Relaxed structures: HfZrTi2As2

One point defect at a time was put into HfZrTi2As2: Ti-on-Zr antisite; As-on-Zr antisite; Hf vacancy. The perfect cell has 30 atoms. Its lattice was held, and the atoms relaxed.

A neutral Ti-on-Zr antisite in HfZrTi2As2 (I4mm), 30-atom cell, relaxed in r2SCAN:
{"group": "I4", "cell": {"a": 8.413, "c": 14.808}, "sites": [["As", "2a", 0, 0, 0.3916], ["As", "2a", 0, 0, 0.6543], ["As", "8c", 0.0988, 0.7053, 0.8903], ["As", "8c", 0.0996, 0.6998, 0.151], ["Hf", "2a", 0, 0, 0.2], ["Hf", "8c", 0.1001, 0.7007, 0.7005], ["Ti", "2a", 0, 0, 0.8427], ["Ti", "4b", 0, 0.5, 0.0206], ["Ti", "8c", 0.0994, 0.1993, 0.0209], ["Ti", "8c", 0.1008, 0.1999, 0.5216], ["Zr", "8c", 0.0984, 0.6993, 0.3415]]}

A neutral Ti-on-Zr antisite in HfZrTi2As2 (I4mm), 30-atom cell, relaxed in PBEsol:
{"group": "I4", "cell": {"a": 8.341, "c": 14.674}, "sites": [["As", "2a", 0, 0, 0.2543], ["As", "2a", 0, 0, 0.9915], ["As", "8c", 0.0989, 0.7055, 0.4902], ["As", "8c", 0.0996, 0.6998, 0.751], ["Hf", "2a", 0, 0, 0.8], ["Hf", "8c", 0.1001, 0.7006, 0.3004], ["Ti", "2a", 0, 0, 0.4428], ["Ti", "4b", 0, 0.5, 0.1205], ["Ti", "8c", 0.0994, 0.1993, 0.6209], ["Ti", "8c", 0.1008, 0.1999, 0.1215], ["Zr", "8c", 0.0982, 0.6992, 0.9417]]}

A neutral As-on-Zr antisite in HfZrTi2As2 (I4mm), 30-atom cell, relaxed in r2SCAN:
{"group": "I4", "cell": {"a": 8.413, "c": 14.808}, "sites": [["As", "2a", 0, 0, 0.3898], ["As", "2a", 0, 0, 0.6517], ["As", "2a", 0, 0, 0.8964], ["As", "8c", 0.1001, 0.6928, 0.8879], ["As", "8c", 0.1007, 0.6991, 0.1497], ["Hf", "2a", 0, 0, 0.1992], ["Hf", "8c", 0.1014, 0.6974, 0.6986], ["Ti", "4b", 0, 0.5, 0.0195], ["Ti", "8c", 0.0969, 0.2008, 0.5182], ["Ti", "8c", 0.1027, 0.2021, 0.0212], ["Zr", "8c", 0.103, 0.704, 0.3385]]}

A neutral As-on-Zr antisite in HfZrTi2As2 (I4mm), 30-atom cell, relaxed in PBEsol:
{"group": "I4", "cell": {"a": 8.341, "c": 14.674}, "sites": [["As", "2a", 0, 0, 0.2519], ["As", "2a", 0, 0, 0.4913], ["As", "2a", 0, 0, 0.9898], ["As", "8c", 0.0997, 0.6943, 0.4882], ["As", "8c", 0.1004, 0.6993, 0.75], ["Hf", "2a", 0, 0, 0.7989], ["Hf", "8c", 0.1012, 0.6978, 0.2983], ["Ti", "4b", 0, 0.5, 0.1197], ["Ti", "8c", 0.0975, 0.2004, 0.1186], ["Ti", "8c", 0.1026, 0.2019, 0.6209], ["Zr", "8c", 0.1016, 0.7041, 0.9393]]}

A neutral Hf vacancy in HfZrTi2As2 (I4mm), 30-atom cell, relaxed in r2SCAN:
{"group": "I4", "cell": {"a": 8.413, "c": 14.808}, "sites": [["As", "2a", 0, 0, 0.1907], ["As", "2a", 0, 0, 0.452], ["As", "8c", 0.0991, 0.7035, 0.9527], ["As", "8c", 0.101, 0.6996, 0.6908], ["Hf", "8c", 0.1001, 0.6992, 0.4997], ["Ti", "4b", 0, 0.5, 0.3212], ["Ti", "8c", 0.0995, 0.1998, 0.3225], ["Ti", "8c", 0.1001, 0.2009, 0.8211], ["Zr", "2a", 0, 0, 0.6412], ["Zr", "8c", 0.1003, 0.698, 0.1398]]}

A neutral Hf vacancy in HfZrTi2As2 (I4mm), 30-atom cell, relaxed in PBEsol:
{"group": "I4", "cell": {"a": 8.341, "c": 14.674}, "sites": [["As", "2a", 0, 0, 0.1902], ["As", "2a", 0, 0, 0.4519], ["As", "8c", 0.0984, 0.7061, 0.9529], ["As", "8c", 0.1008, 0.6996, 0.6906], ["Hf", "8c", 0.0987, 0.6992, 0.4993], ["Ti", "4b", 0, 0.5, 0.3214], ["Ti", "8c", 0.0999, 0.2004, 0.8208], ["Ti", "8c", 0.1001, 0.1999, 0.3224], ["Zr", "2a", 0, 0, 0.6413], ["Zr", "8c", 0.1004, 0.6978, 0.1404]]}
